Crystal record: ScCuOSe (Pmm2)

This crystal was derived from ScCuOTe (Pmm2; itself a randomly generated crystal) by replacing Te by Se.

How was it computed?
Structure relaxed by PBE in the program GPAW. Also run on that structure: the hybrid PBE0 (VASP). Relaxed separately: the machine-learned potential MACE-MPA-0 and r2SCAN (VASP).

Computing times, on virtual CPUs of a shared server
Method | k-points | One run
PBE (GPAW) | 7×7×6 | 75 s on 2 CPUs
r2SCAN (VASP) | 7×7×6 | not given
PBE0 (VASP) | 4×4×3 | not given
MACE-MPA-0 | n/a | under 1 s on 1 CPU
One run is the wall time to compute the 4-atom cell from scratch, at fixed geometry with those k-points, plus any analysis of its bands, orbitals and charges, which differs between methods.

The PBE0 k-mesh misses a band edge, which was reached by a step of 0.08 eV along the PBE bands.

Where are the atoms?
{"space_group": "Pmm2 (No. 25)", "abc_angstrom": [3.844, 4.084, 4.168], "angles": [90, 90, 90], "sites": [["O", "1c", 0.5, 0, 0.6596], ["Sc", "1d", 0.5, 0.5, 0.6545], ["Cu", "1a", 0, 0, 0.4405], ["Se", "1b", 0, 0.5, 0.1381]]}

Sc has 2 O at 2.04 and 4 Se at 2.79 to 2.89 Å; Cu has 2 O at 2.13 and 2 Se at 2.40 Å.

What does the calculation predict?
Property | Method and value
Band gap (eV) | PBE gives 0.20, PBE0 gives 1.84, r2SCAN gives 0.33
Formation energy (eV/atom) | PBE gives −1.565, MACE-MPA-0 gives −1.622
Volume per atom (Å³) | PBE gives 16.36, MACE-MPA-0 gives 16.23, r2SCAN gives 16.10
Bulk modulus (GPa) | MACE-MPA-0 gives 83
Shear modulus (GPa) | MACE-MPA-0 gives 42
Debye temperature from elasticity (K) | MACE-MPA-0 gives 372
Highest TO phonon at Γ (cm⁻¹) | PBE gives 414, MACE-MPA-0 gives 424, r2SCAN gives 437

What is known of its stability?
At 0 K, PBE finds no imaginary vibration at the zone centre.